Orthorhombic In2Ga3P3O3 from first principles

In2Ga3P3O3 was modelled from In2Ga3P3S3 (Pmm2; itself a constructed crystal) by replacing S by O.

The geometry is from r2SCAN (our DFT code, 500 eV cutoff) under symmetry constraints. Single-point runs followed with the hybrid HSE06 (our DFT code). Values from PBEsol (our DFT code) and the machine-learned potential MACE-MPA-0 follow a separate relaxation.

Computing times, on virtual CPUs of a shared AMD EPYC server
Method | k-points | One run
r2SCAN (our DFT code) | 6×2×5 | 69 s on 1 CPU
r2SCAN (VASP) | 6×2×5 | not given
PBEsol (our DFT code) | 6×2×5 | 44 s on 1 CPU
SCAN+rVV10 (VASP) | 6×2×5 | not given
r2SCAN (our DFT code, second run) | 6×2×5 | 40 s on 1 CPU
HSE06 (our DFT code) | 6×2×5 | 1.7 min on 2 CPUs
MACE-MPA-0 | n/a | under 1 s on 1 CPU
One run is the wall time to compute the 11-atom cell from scratch, at fixed geometry with those k-points, plus any analysis of its bands, orbitals and charges, which differs between methods.

An atom moved by 0.9 Å as the cell relaxed, so its bonds may not be those that it was built with. The formation energy's elemental references include orthorhombic P.

The crystal is orthorhombic (Pmm2). Its primitive cell in extended XYZ format, in Å:
11
Lattice="3.7459 0 0 0 11.3984 0 0 0 5.3019" pbc="T T T"
P 1.873 0 4.177
P 0 2.003 1.514
P 0 9.395 1.514
O 0 5.699 0.403
O 1.873 3.422 4.069
O 1.873 7.976 4.069
Ga 0 0 0.268
Ga 1.873 1.978 2.886
Ga 1.873 9.42 2.886
In 0 3.846 5.052
In 0 7.553 5.052

In has 3 O at 1.97 to 2.16 and 1 P at 2.55 Å.

At 0 K, PBEsol finds it unstable, with imaginary vibration at the zone centre (down to 34i cm⁻¹).

Property | r2SCAN | HSE06 | PBEsol | MACE-MPA-0
Band gap (eV) | 0.91 | 1.39 | 0.49 | n/a
Formation energy (eV/atom) | −0.945 | n/a | −0.808 | −0.860
Volume per atom (Å³) | 20.58 | n/a | 20.42 | 20.99
Harmonic-mean electron mass (m_e) | 0.196 | 0.210 | 0.157 | n/a
Harmonic-mean hole mass (m_e) | 0.28 | 0.29 | 0.23 | n/a
Highest TO phonon at Γ (cm⁻¹) | n/a | n/a | 768 | 683

In r2SCAN the gap is direct; the valence edge is mainly P p.